Relaxed point defects in Pr2PdSnO7 (Imma)

Each is one defect in a periodic cell, named by the atoms that it adds and removes. Nearby atoms may have rearranged, and its site needn't be the most stable one. Unless it was free, the lattice is the bulk crystal's, which may come from another functional.

One O vacancy (O55Pd8Pr16Sn8), relaxed in r2SCAN:
87
Lattice="-7.4727 7.4789 0 -7.4727 -7.4789 0 22.4181 0 10.5433" pbc="T T T"
Pd -7.473 -3.751 0.01
Pd 0 0.011 0.01
O -7.473 -1.959 0.884
O 0 -1.78 0.884
O -5.939 -4.061 1.302
O -1.523 -4.036 1.312
O -3.736 -1.87 1.306
O -8.996 0.297 1.312
O -5.95 0.297 1.312
O -1.534 0.322 1.302
O 1.534 0.322 1.302
O -5.95 3.443 1.312
O -1.534 3.418 1.302
O -3.736 5.609 1.306
O -3.727 -5.609 1.756
O -3.745 1.87 1.756
Sn -1.862 -5.609 2.631
Pr -5.613 -1.88 2.616
Pr -1.86 -1.86 2.616
Pr 1.86 -1.86 2.616
Sn -5.61 1.87 2.631
Sn -1.875 1.87 2.633
Sn 1.875 1.87 2.633
Pr -1.86 5.599 2.616
O 0 -5.609 3.514
O 0 1.87 3.525
O -2.199 -4.03 3.953
O 2.199 -4.03 3.953
O 0 -1.858 3.958
O -5.273 0.291 3.953
O -2.227 0.302 3.953
O 2.227 0.302 3.953
O 5.273 0.291 3.953
O -2.227 3.438 3.953
O 2.227 3.438 3.953
O 0 5.597 3.958
O 3.736 -1.87 4.421
O 3.736 5.609 4.421
Pr 0 -3.733 5.268
Pd 3.715 -3.723 5.253
Pr 0 0 5.27
Pd 3.758 -0.016 5.253
Pr 7.473 -0.007 5.268
Pr 0 3.739 5.27
Pd 3.758 3.756 5.253
Pd 3.715 7.463 5.253
O 3.688 -5.609 6.073
O 3.785 1.87 6.073
O 5.245 -3.42 6.546
O 9.701 -3.42 6.546
O 2.228 -0.319 6.546
O 12.717 -0.319 6.546
O 7.473 -5.609 6.643
O 5.262 -0.311 6.592
O 9.683 -0.311 6.592
O 7.473 1.87 6.573
O 5.262 4.051 6.592
O 9.683 4.051 6.592
O 7.473 -1.885 7.031
O 7.473 5.624 7.031
Pr 9.491 -5.609 7.725
Pr 12.927 1.87 7.725
Sn 5.609 -1.892 7.916
Sn 9.336 -1.892 7.916
Sn 13.082 -1.848 7.916
Pr 5.651 1.87 7.947
Pr 9.294 1.87 7.947
Sn 9.336 5.631 7.916
O 11.209 -1.87 8.791
O 11.209 5.609 8.791
O 11.223 -5.609 9.211
O 8.982 -3.542 9.169
O 13.427 -3.411 9.244
O 5.954 -0.328 9.244
O 8.991 -0.328 9.244
O 13.436 -0.198 9.169
O 16.455 -0.198 9.169
O 11.195 1.87 9.211
O 13.436 3.937 9.169
O 8.991 4.068 9.244
O 14.945 -5.609 9.671
Pr 11.247 0.007 10.54
Pd 14.945 0.006 10.532
Pr 18.644 0.007 10.54
Pr 11.247 3.732 10.54
Pd 14.945 3.733 10.532
Pr 18.644 3.732 10.54
